Relaxed point defects in Bi3TlSbIn7S18 (Pm)

Each is one defect in a periodic cell, named by the atoms that it adds and removes. Nearby atoms may have rearranged, and its site needn't be the most stable one. Unless it was free, the lattice is the bulk crystal's, which may come from another functional.

One S vacancy (Bi9In21S53Sb3Tl3), relaxed in HSE06+D3(BJ):
89
Lattice="11.0669 0 0.2473 11.0669 11.558 0.2473 -0.8754 0 15.8664" pbc="T T T"
S 10.07 1.909 1.042
S 10.09 5.779 1.001
S 10.07 9.649 1.042
S 6.484 1.927 1.324
In 8.143 3.865 1.344
S 6.465 5.779 1.333
In 8.143 7.693 1.344
In 8.127 0 1.419
S 2.85 1.963 1.483
S 17.551 9.631 1.572
Bi 1.056 0 1.701
S 13.873 5.779 1.744
S 13.916 9.595 1.73
Bi 11.977 3.877 1.975
Bi 11.977 7.682 1.975
In 5.183 1.938 3.366
S 9.243 0 3.645
S 9.188 3.847 3.614
S 9.188 7.711 3.614
In 16.25 9.62 3.613
In 16.343 5.779 3.682
S 3.899 0 4.148
S 3.922 3.875 4.172
S 14.988 7.683 4.419
S 11.915 1.919 5.035
S 11.899 5.779 4.982
S 11.915 9.639 5.035
In 9.213 1.937 5.274
In 9.275 5.779 5.261
In 9.213 9.621 5.274
S 6.655 1.921 5.47
S 6.697 5.779 5.529
S 17.722 9.637 5.717
In 5.177 0 6.436
Bi 1.139 0 6.513
In 5.199 3.847 6.465
In 16.266 7.711 6.712
Bi 12.219 3.841 6.812
Bi 12.219 7.717 6.812
S 9.596 3.85 7.041
S 9.596 7.708 7.041
S 9.612 0 7.056
S 3.569 1.933 7.217
S 14.673 5.779 7.516
S 14.636 9.625 7.464
S 6.232 0 8.712
S 6.27 3.807 8.754
S 17.337 7.751 9.002
S 11.782 2.231 9.311
S 11.782 9.327 9.311
In 4.681 1.902 9.487
Tl 8.668 1.909 9.453
Tl 8.626 5.779 9.477
S 11.75 5.779 9.504
Tl 19.735 9.649 9.7
In 15.748 9.656 9.734
In 15.841 5.779 9.752
Sb 0.961 0 10.701
S 3.379 0 10.676
S 3.36 3.867 10.654
S 14.427 7.691 10.902
Sb 11.859 3.868 11.133
Sb 11.859 7.69 11.133
S 6.204 1.931 11.75
S 9.526 3.844 11.776
S 6.215 5.779 11.791
S 9.526 7.714 11.776
S 17.271 9.627 11.997
S 12.212 1.933 12.693
In 5.007 3.847 12.66
S 12.212 9.626 12.693
S 12.25 5.779 12.778
In 16.074 7.711 12.907
In 5.487 0 13.039
Bi 9.324 5.779 14.123
Bi 9.32 2.053 14.307
Bi 9.32 9.505 14.307
S 7.493 0 14.65
S 7.446 3.873 14.614
S 7.446 7.685 14.614
S 3.813 0 14.771
In 2.184 1.932 14.82
S 3.86 3.842 14.775
S 0.318 0 14.976
S 14.927 7.716 15.022
In 13.308 5.779 15.133
In 13.251 9.626 15.067
S 11.336 3.843 15.224
S 11.336 7.715 15.224
